Relaxed structures from a DFT study of SiMeCl3 adsorbed on bare TiN(100)

They can include metastable forms and reference structures, such as a clean host or a free molecule. Learned potentials proposed many of the starting structures, and made any amorphous part.

A slab (CCl3H3N52SiTi52), relaxed in r2SCAN+rVV10 with the first 52 atoms held:
112
Lattice="10.77 0 0 0 10.77 0 0 0 27" pbc="T T F"
N 0 0 5
Ti 2.071 0.414 5
N 4.142 0.828 5
Ti 6.213 1.243 5
N 8.285 1.657 5
Ti 10.356 2.071 5
N 1.657 2.485 5
Ti 3.728 2.9 5
N 5.799 3.314 5
Ti 7.87 3.728 5
N 9.941 4.142 5
Ti 1.243 4.557 5
N 3.314 4.971 5
Ti 5.385 5.385 5
N 7.456 5.799 5
Ti 9.527 6.213 5
N 0.828 6.628 5
Ti 2.9 7.042 5
N 4.971 7.456 5
Ti 7.042 7.87 5
N 9.113 8.285 5
Ti 0.414 8.699 5
N 2.485 9.113 5
Ti 4.557 9.527 5
N 6.628 9.941 5
Ti 8.699 10.356 5
Ti 0 0 7.112
N 2.071 0.414 7.112
Ti 4.142 0.828 7.112
N 6.213 1.243 7.112
Ti 8.285 1.657 7.112
N 10.356 2.071 7.112
Ti 1.657 2.485 7.112
N 3.728 2.9 7.112
Ti 5.799 3.314 7.112
N 7.87 3.728 7.112
Ti 9.941 4.142 7.112
N 1.243 4.557 7.112
Ti 3.314 4.971 7.112
N 5.385 5.385 7.112
Ti 7.456 5.799 7.112
N 9.527 6.213 7.112
Ti 0.828 6.628 7.112
N 2.9 7.042 7.112
Ti 4.971 7.456 7.112
N 7.042 7.87 7.112
Ti 9.113 8.285 7.112
N 0.414 8.699 7.112
Ti 2.485 9.113 7.112
N 4.557 9.527 7.112
Ti 6.628 9.941 7.112
N 8.699 10.356 7.112
Ti 2.094 0.401 9.232
Ti 6.205 1.213 9.226
N 8.281 1.65 9.244
Ti 10.357 2.069 9.222
N 1.657 2.483 9.239
Ti 3.731 2.887 9.212
N 5.801 3.31 9.237
Ti 7.873 3.72 9.224
N 9.941 4.143 9.238
Ti 1.239 4.565 9.22
N 3.313 4.974 9.237
Ti 5.383 5.397 9.213
N 7.457 5.802 9.24
Ti 9.526 6.216 9.226
N 0.832 6.635 9.242
Ti 2.912 7.066 9.231
Ti 7.021 7.889 9.227
N 9.111 8.287 9.247
Ti 0.43 8.702 9.231
Ti 4.566 9.529 9.247
Ti 8.676 10.351 9.234
N 0.001 10.768 9.245
N 4.144 0.827 9.252
N 4.971 7.457 9.252
N 2.492 9.117 9.258
N 6.622 9.938 9.263
Ti 8.284 1.644 11.237
Ti 1.649 2.487 11.229
Ti 5.806 3.319 11.227
Ti 9.938 4.143 11.232
Ti 3.31 4.964 11.224
Ti 7.461 5.798 11.233
Ti 0.831 6.638 11.236
Ti 9.106 8.293 11.238
Ti 0.009 10.766 11.235
N 2.062 0.434 11.348
Ti 4.134 0.897 11.34
N 6.229 1.249 11.313
N 3.72 2.926 11.321
N 5.39 5.357 11.323
N 2.898 7.024 11.343
Ti 4.988 7.389 11.339
N 7.059 7.867 11.318
Ti 2.516 9.125 11.347
N 4.537 9.523 11.283
N 10.355 2.072 11.375
N 7.873 3.722 11.375
N 1.239 4.561 11.372
N 9.528 6.213 11.378
N 0.41 8.699 11.377
Ti 6.575 9.926 11.402
N 8.697 10.355 11.385
Cl 4.433 1.213 13.829
Cl 5.383 7.213 13.832
Cl 3.009 9.219 13.868
Si 5.278 9.668 13.902
C 5.597 9.727 15.755
H 6.37 8.997 16.002
H 5.945 10.724 16.029
H 4.705 9.497 16.338

A slab (CCl3H3N52SiTi52), relaxed in r2SCAN+rVV10 with the first 52 atoms held:
112
Lattice="10.77 0 0 0 10.77 0 0 0 27" pbc="T T F"
N 0 0 5
Ti 2.071 0.414 5
N 4.142 0.828 5
Ti 6.213 1.243 5
N 8.285 1.657 5
Ti 10.356 2.071 5
N 1.657 2.485 5
Ti 3.728 2.9 5
N 5.799 3.314 5
Ti 7.87 3.728 5
N 9.941 4.142 5
Ti 1.243 4.557 5
N 3.314 4.971 5
Ti 5.385 5.385 5
N 7.456 5.799 5
Ti 9.527 6.213 5
N 0.828 6.628 5
Ti 2.9 7.042 5
N 4.971 7.456 5
Ti 7.042 7.87 5
N 9.113 8.285 5
Ti 0.414 8.699 5
N 2.485 9.113 5
Ti 4.557 9.527 5
N 6.628 9.941 5
Ti 8.699 10.356 5
Ti 0 0 7.112
N 2.071 0.414 7.112
Ti 4.142 0.828 7.112
N 6.213 1.243 7.112
Ti 8.285 1.657 7.112
N 10.356 2.071 7.112
Ti 1.657 2.485 7.112
N 3.728 2.9 7.112
Ti 5.799 3.314 7.112
N 7.87 3.728 7.112
Ti 9.941 4.142 7.112
N 1.243 4.557 7.112
Ti 3.314 4.971 7.112
N 5.385 5.385 7.112
Ti 7.456 5.799 7.112
N 9.527 6.213 7.112
Ti 0.828 6.628 7.112
N 2.9 7.042 7.112
Ti 4.971 7.456 7.112
N 7.042 7.87 7.112
Ti 9.113 8.285 7.112
N 0.414 8.699 7.112
Ti 2.485 9.113 7.112
N 4.557 9.527 7.112
Ti 6.628 9.941 7.112
N 8.699 10.356 7.112
Ti 2.059 0.41 9.228
N 4.141 0.828 9.238
Ti 6.216 1.249 9.22
N 8.288 1.658 9.242
Ti 10.358 2.057 9.229
N 1.654 2.488 9.241
Ti 3.727 2.901 9.225
N 5.801 3.316 9.24
Ti 7.867 3.756 9.221
N 9.94 4.145 9.246
Ti 1.234 4.568 9.228
N 3.315 4.972 9.242
Ti 5.404 5.388 9.22
Ti 9.512 6.232 9.239
Ti 2.887 7.038 9.227
N 4.972 7.457 9.241
Ti 7.064 7.849 9.225
N 9.113 8.284 9.231
Ti 0.394 8.693 9.233
N 2.483 9.11 9.24
Ti 4.561 9.529 9.218
N 6.633 9.938 9.243
Ti 8.715 10.335 9.231
N 7.458 5.801 9.271
N 0.821 6.628 9.253
N 0 10.766 9.251
Ti 4.142 0.828 11.229
Ti 8.291 1.65 11.229
Ti 1.653 2.49 11.234
Ti 5.805 3.317 11.236
Ti 9.936 4.145 11.239
Ti 3.308 4.972 11.231
Ti 4.977 7.454 11.232
Ti 2.496 9.11 11.231
Ti 6.62 9.948 11.23
Ti 0.01 0.002 11.316
N 7.873 3.712 11.327
N 5.368 5.38 11.328
N 9.527 6.204 11.324
Ti 0.84 6.626 11.312
N 7.029 7.879 11.344
Ti 9.088 8.286 11.333
N 0.432 8.703 11.287
N 8.686 10.366 11.346
N 2.085 0.417 11.36
N 6.215 1.245 11.375
N 10.354 2.075 11.372
N 3.728 2.9 11.374
N 1.244 4.551 11.374
N 2.909 7.043 11.359
N 4.559 9.53 11.373
Ti 7.453 5.793 11.458
Cl 7.414 5.703 13.812
Si 9.788 8.395 13.865
Cl 0.058 10.368 13.948
Cl 0.711 6.982 13.956
C 9.193 8.313 15.633
H 8.786 7.319 15.826
H 8.396 9.046 15.784
H 9.998 8.523 16.339

The free adsorbate (CCl3H3Si), relaxed in r2SCAN+rVV10:
8
CCl3H3Si
Si -0.138 0.692 -0.358
C 0.184 -0.925 0.478
H -0.575 -1.655 0.196
H 0.162 -0.801 1.561
H 1.162 -1.311 0.192
Cl -1.799 0.589 -1.539
Cl 1.437 1.233 -1.539
Cl -0.434 2.179 1.01

A slab (CCl3H3N52SiTi52), relaxed in rev-vdW-DF2 with the first 52 atoms held:
112
Lattice="10.7851 0 0 0 10.7851 0 0 0 27.0378" pbc="T T F"
N 0 0 5.007
Ti 2.074 0.415 5.007
N 4.148 0.829 5.007
Ti 6.222 1.245 5.007
N 8.297 1.659 5.007
Ti 10.37 2.074 5.007
N 1.659 2.489 5.007
Ti 3.733 2.904 5.007
N 5.807 3.319 5.007
Ti 7.881 3.733 5.007
N 9.955 4.148 5.007
Ti 1.245 4.563 5.007
N 3.319 4.978 5.007
Ti 5.393 5.393 5.007
N 7.466 5.807 5.007
Ti 9.54 6.222 5.007
N 0.829 6.637 5.007
Ti 2.904 7.052 5.007
N 4.978 7.466 5.007
Ti 7.052 7.881 5.007
N 9.126 8.297 5.007
Ti 0.415 8.711 5.007
N 2.489 9.126 5.007
Ti 4.563 9.54 5.007
N 6.637 9.955 5.007
Ti 8.711 10.37 5.007
Ti 0 0 7.122
N 2.074 0.415 7.122
Ti 4.148 0.829 7.122
N 6.222 1.245 7.122
Ti 8.297 1.659 7.122
N 10.37 2.074 7.122
Ti 1.659 2.489 7.122
N 3.733 2.904 7.122
Ti 5.807 3.319 7.122
N 7.881 3.733 7.122
Ti 9.955 4.148 7.122
N 1.245 4.563 7.122
Ti 3.319 4.978 7.122
N 5.393 5.393 7.122
Ti 7.466 5.807 7.122
N 9.54 6.222 7.122
Ti 0.829 6.637 7.122
N 2.904 7.052 7.122
Ti 4.978 7.466 7.122
N 7.052 7.881 7.122
Ti 9.126 8.297 7.122
N 0.415 8.711 7.122
Ti 2.489 9.126 7.122
N 4.563 9.54 7.122
Ti 6.637 9.955 7.122
N 8.711 10.37 7.122
Ti 2.05 0.414 9.228
N 4.147 0.83 9.246
Ti 6.249 1.23 9.239
Ti 10.358 2.049 9.241
N 1.656 2.487 9.246
Ti 3.736 2.912 9.219
N 5.809 3.314 9.247
Ti 7.883 3.71 9.238
N 9.956 4.148 9.25
Ti 1.253 4.56 9.219
N 3.319 4.977 9.244
Ti 5.385 5.394 9.219
N 7.467 5.805 9.248
Ti 9.541 6.234 9.231
N 0.828 6.641 9.246
Ti 2.902 7.043 9.22
N 4.98 7.467 9.246
Ti 7.055 7.907 9.239
Ti 0.397 8.728 9.237
N 2.492 9.126 9.246
Ti 4.585 9.542 9.228
N 8.3 1.654 9.266
N 9.121 8.301 9.258
N 6.643 9.96 9.259
Ti 8.71 10.376 9.254
N 10.778 10.782 9.259
Ti 4.126 0.843 11.232
Ti 1.658 2.508 11.236
Ti 5.789 3.316 11.237
Ti 9.968 4.171 11.238
Ti 3.318 4.977 11.24
Ti 7.456 5.784 11.234
Ti 0.847 6.639 11.234
Ti 4.979 7.448 11.236
Ti 2.511 9.114 11.233
Ti 0.121 0.015 11.326
Ti 8.284 1.77 11.317
Ti 9.136 8.194 11.259
Ti 6.515 9.942 11.326
N 2.099 0.423 11.364
N 6.208 1.259 11.35
N 10.38 2.094 11.352
N 3.733 2.912 11.384
N 7.876 3.748 11.395
N 1.252 4.566 11.386
N 5.385 5.391 11.386
N 9.545 6.218 11.399
N 2.905 7.044 11.384
N 7.048 7.864 11.371
N 0.423 8.695 11.37
N 4.537 9.531 11.364
N 8.715 10.354 11.73
Si 8.714 10.355 13.467
Cl 0.192 0.105 13.853
Cl 6.42 9.981 13.854
Cl 8.302 1.636 14.029
H 8.26 7.982 14.101
H 10.045 8.34 14.102
C 9.041 8.716 14.348
H 9.007 8.88 15.437

A slab (CCl3H3N52SiTi52), relaxed in vdW-DF2 with the first 52 atoms held:
112
Lattice="11.0371 0 0 0 11.0371 0 0 0 27.6696" pbc="T T F"
N 0 0 5.124
Ti 2.122 0.424 5.124
N 4.245 0.849 5.124
Ti 6.367 1.274 5.124
N 8.491 1.698 5.124
Ti 10.613 2.122 5.124
N 1.698 2.547 5.124
Ti 3.821 2.972 5.124
N 5.943 3.396 5.124
Ti 8.065 3.821 5.124
N 10.188 4.245 5.124
Ti 1.274 4.67 5.124
N 3.396 5.094 5.124
Ti 5.519 5.519 5.124
N 7.641 5.943 5.124
Ti 9.763 6.367 5.124
N 0.849 6.792 5.124
Ti 2.972 7.217 5.124
N 5.094 7.641 5.124
Ti 7.217 8.065 5.124
N 9.339 8.491 5.124
Ti 0.424 8.915 5.124
N 2.547 9.339 5.124
Ti 4.67 9.763 5.124
N 6.792 10.188 5.124
Ti 8.915 10.613 5.124
Ti 0 0 7.288
N 2.122 0.424 7.288
Ti 4.245 0.849 7.288
N 6.367 1.274 7.288
Ti 8.491 1.698 7.288
N 10.613 2.122 7.288
Ti 1.698 2.547 7.288
N 3.821 2.972 7.288
Ti 5.943 3.396 7.288
N 8.065 3.821 7.288
Ti 10.188 4.245 7.288
N 1.274 4.67 7.288
Ti 3.396 5.094 7.288
N 5.519 5.519 7.288
Ti 7.641 5.943 7.288
N 9.763 6.367 7.288
Ti 0.849 6.792 7.288
N 2.972 7.217 7.288
Ti 5.094 7.641 7.288
N 7.217 8.065 7.288
Ti 9.339 8.491 7.288
N 0.424 8.915 7.288
Ti 2.547 9.339 7.288
N 4.67 9.763 7.288
Ti 6.792 10.188 7.288
N 8.915 10.613 7.288
Ti 8.925 10.623 9.347
Ti 2.078 0.421 9.438
Ti 3.823 2.981 9.432
Ti 1.28 4.665 9.436
Ti 5.511 5.518 9.433
Ti 9.766 6.385 9.447
Ti 2.968 7.206 9.435
Ti 4.692 9.763 9.442
N 4.243 0.849 9.468
Ti 6.412 1.252 9.472
N 8.499 1.68 9.512
Ti 10.595 2.075 9.478
N 1.691 2.546 9.473
N 5.947 3.387 9.474
Ti 8.069 3.792 9.459
N 10.188 4.247 9.481
N 3.395 5.092 9.468
N 7.643 5.939 9.478
N 0.846 6.802 9.476
N 5.097 7.64 9.468
Ti 7.221 8.1 9.466
N 9.333 8.508 9.508
Ti 0.397 8.952 9.466
N 2.549 9.338 9.472
N 6.812 10.193 9.492
N 11.016 11.033 9.525
Ti 4.215 0.87 11.489
Ti 1.693 2.575 11.511
Ti 5.915 3.386 11.507
Ti 10.21 4.283 11.51
Ti 3.392 5.091 11.509
Ti 7.629 5.917 11.507
Ti 0.87 6.799 11.506
Ti 5.098 7.606 11.499
Ti 2.584 9.318 11.502
N 2.163 0.434 11.568
N 6.359 1.281 11.623
Ti 8.489 1.834 11.618
N 10.617 2.138 11.618
N 3.82 2.979 11.637
N 1.28 4.677 11.644
N 5.511 5.513 11.639
N 2.974 7.206 11.638
N 7.205 8.043 11.633
Ti 9.347 8.4 11.555
N 0.437 8.911 11.639
N 4.651 9.753 11.621
Ti 6.646 10.168 11.593
N 8.065 3.826 11.657
N 9.765 6.383 11.66
Ti 0.179 0.014 11.754
N 8.884 10.518 12.301
Si 8.616 10.624 13.984
Cl 0.654 0.261 14.174
Cl 6.46 10.186 14.296
Cl 8.539 1.682 14.493
H 10.29 9.056 14.948
C 9.337 9.463 15.279
H 8.624 8.658 15.471
H 9.512 10.008 16.208

A slab (CCl3H3N52SiTi52), relaxed in rev-vdW-DF2 with the first 52 atoms held:
112
Lattice="10.7851 0 0 0 10.7851 0 0 0 27.0378" pbc="T T F"
N 0 0 5.007
Ti 2.074 0.415 5.007
N 4.148 0.829 5.007
Ti 6.222 1.245 5.007
N 8.297 1.659 5.007
Ti 10.37 2.074 5.007
N 1.659 2.489 5.007
Ti 3.733 2.904 5.007
N 5.807 3.319 5.007
Ti 7.881 3.733 5.007
N 9.955 4.148 5.007
Ti 1.245 4.563 5.007
N 3.319 4.978 5.007
Ti 5.393 5.393 5.007
N 7.466 5.807 5.007
Ti 9.54 6.222 5.007
N 0.829 6.637 5.007
Ti 2.904 7.052 5.007
N 4.978 7.466 5.007
Ti 7.052 7.881 5.007
N 9.126 8.297 5.007
Ti 0.415 8.711 5.007
N 2.489 9.126 5.007
Ti 4.563 9.54 5.007
N 6.637 9.955 5.007
Ti 8.711 10.37 5.007
Ti 0 0 7.122
N 2.074 0.415 7.122
Ti 4.148 0.829 7.122
N 6.222 1.245 7.122
Ti 8.297 1.659 7.122
N 10.37 2.074 7.122
Ti 1.659 2.489 7.122
N 3.733 2.904 7.122
Ti 5.807 3.319 7.122
N 7.881 3.733 7.122
Ti 9.955 4.148 7.122
N 1.245 4.563 7.122
Ti 3.319 4.978 7.122
N 5.393 5.393 7.122
Ti 7.466 5.807 7.122
N 9.54 6.222 7.122
Ti 0.829 6.637 7.122
N 2.904 7.052 7.122
Ti 4.978 7.466 7.122
N 7.052 7.881 7.122
Ti 9.126 8.297 7.122
N 0.415 8.711 7.122
Ti 2.489 9.126 7.122
N 4.563 9.54 7.122
Ti 6.637 9.955 7.122
N 8.711 10.37 7.122
Ti 2.061 0.411 9.237
Ti 6.225 1.25 9.228
Ti 10.373 2.059 9.237
Ti 3.732 2.904 9.233
Ti 7.878 3.761 9.23
Ti 1.236 4.575 9.236
Ti 5.412 5.396 9.229
Ti 9.526 6.24 9.248
Ti 2.891 7.048 9.235
Ti 7.074 7.86 9.236
N 9.126 8.295 9.241
Ti 0.395 8.706 9.243
Ti 4.566 9.542 9.227
Ti 8.728 10.351 9.241
N 4.146 0.829 9.251
N 8.299 1.66 9.255
N 1.656 2.492 9.254
N 5.809 3.32 9.254
N 9.954 4.151 9.259
N 3.32 4.979 9.254
N 7.468 5.809 9.282
N 0.822 6.638 9.264
N 4.979 7.467 9.254
N 2.486 9.123 9.253
N 6.642 9.951 9.256
N 0 10.781 9.262
Ti 4.148 0.829 11.243
Ti 8.302 1.653 11.242
Ti 1.656 2.493 11.248
Ti 5.812 3.32 11.249
Ti 3.314 4.979 11.244
Ti 4.983 7.465 11.245
Ti 2.498 9.123 11.244
Ti 6.63 9.962 11.244
Ti 0.01 0.003 11.329
N 7.884 3.717 11.343
Ti 9.95 4.15 11.253
N 5.376 5.388 11.344
N 9.541 6.214 11.341
Ti 0.841 6.634 11.325
Ti 9.103 8.298 11.336
N 0.431 8.714 11.305
N 2.087 0.418 11.374
N 6.223 1.247 11.389
N 10.369 2.078 11.386
N 3.734 2.904 11.389
N 1.246 4.557 11.388
N 2.914 7.053 11.373
N 7.039 7.891 11.36
N 4.565 9.543 11.387
N 8.698 10.379 11.363
Ti 7.463 5.801 11.467
Cl 7.421 5.713 13.824
Si 9.793 8.402 13.88
Cl 0.728 6.985 13.968
Cl 0.06 10.398 13.952
C 9.22 8.333 15.67
H 8.412 9.066 15.818
H 8.823 7.331 15.882
H 10.038 8.565 16.368

A slab (CCl3H3N52SiTi52), relaxed in vdW-DF2 with the first 52 atoms held:
112
Lattice="11.0371 0 0 0 11.0371 0 0 0 27.6696" pbc="T T F"
N 0 0 5.124
Ti 2.122 0.424 5.124
N 4.245 0.849 5.124
Ti 6.367 1.274 5.124
N 8.491 1.698 5.124
Ti 10.613 2.122 5.124
N 1.698 2.547 5.124
Ti 3.821 2.972 5.124
N 5.943 3.396 5.124
Ti 8.065 3.821 5.124
N 10.188 4.245 5.124
Ti 1.274 4.67 5.124
N 3.396 5.094 5.124
Ti 5.519 5.519 5.124
N 7.641 5.943 5.124
Ti 9.763 6.367 5.124
N 0.849 6.792 5.124
Ti 2.972 7.217 5.124
N 5.094 7.641 5.124
Ti 7.217 8.065 5.124
N 9.339 8.491 5.124
Ti 0.424 8.915 5.124
N 2.547 9.339 5.124
Ti 4.67 9.763 5.124
N 6.792 10.188 5.124
Ti 8.915 10.613 5.124
Ti 0 0 7.288
N 2.122 0.424 7.288
Ti 4.245 0.849 7.288
N 6.367 1.274 7.288
Ti 8.491 1.698 7.288
N 10.613 2.122 7.288
Ti 1.698 2.547 7.288
N 3.821 2.972 7.288
Ti 5.943 3.396 7.288
N 8.065 3.821 7.288
Ti 10.188 4.245 7.288
N 1.274 4.67 7.288
Ti 3.396 5.094 7.288
N 5.519 5.519 7.288
Ti 7.641 5.943 7.288
N 9.763 6.367 7.288
Ti 0.849 6.792 7.288
N 2.972 7.217 7.288
Ti 5.094 7.641 7.288
N 7.217 8.065 7.288
Ti 9.339 8.491 7.288
N 0.424 8.915 7.288
Ti 2.547 9.339 7.288
N 4.67 9.763 7.288
Ti 6.792 10.188 7.288
N 8.915 10.613 7.288
Ti 6.372 1.282 9.443
Ti 3.819 2.973 9.449
Ti 4.675 9.765 9.441
Ti 2.104 0.418 9.457
N 4.243 0.848 9.476
N 8.493 1.699 9.481
Ti 10.615 2.102 9.456
N 1.694 2.55 9.481
N 5.944 3.398 9.478
Ti 8.06 3.861 9.452
N 10.186 4.248 9.485
Ti 1.261 4.686 9.455
N 3.397 5.096 9.481
Ti 5.546 5.522 9.45
N 7.643 5.945 9.5
Ti 9.743 6.393 9.48
N 0.841 6.792 9.491
Ti 2.955 7.211 9.455
N 5.096 7.642 9.479
Ti 7.247 8.034 9.459
N 9.339 8.489 9.469
Ti 0.4 8.907 9.475
N 2.546 9.335 9.477
N 6.797 10.184 9.483
Ti 8.938 10.585 9.465
N 0 11.032 9.487
Ti 4.24 0.849 11.51
Ti 8.497 1.689 11.508
Ti 1.695 2.557 11.516
Ti 5.947 3.394 11.515
Ti 10.182 4.245 11.519
Ti 3.393 5.094 11.511
Ti 5.103 7.64 11.511
Ti 2.564 9.335 11.509
Ti 6.778 10.201 11.509
Ti 0.017 0.007 11.609
N 2.138 0.428 11.629
N 6.368 1.275 11.643
N 10.611 2.126 11.641
N 3.821 2.972 11.642
N 8.067 3.805 11.602
N 1.277 4.664 11.644
N 5.504 5.512 11.599
N 9.758 6.356 11.598
Ti 0.869 6.787 11.605
N 2.983 7.218 11.629
N 7.204 8.074 11.621
Ti 9.305 8.492 11.628
N 0.446 8.92 11.556
N 4.672 9.767 11.641
N 8.898 10.623 11.617
Ti 7.636 5.928 11.785
Cl 7.583 5.85 14.173
Si 9.995 8.599 14.249
Cl 0.723 7.148 14.32
Cl 0.031 10.65 14.312
C 9.432 8.52 16.059
H 8.64 9.257 16.221
H 9.028 7.527 16.264
H 10.252 8.729 16.749
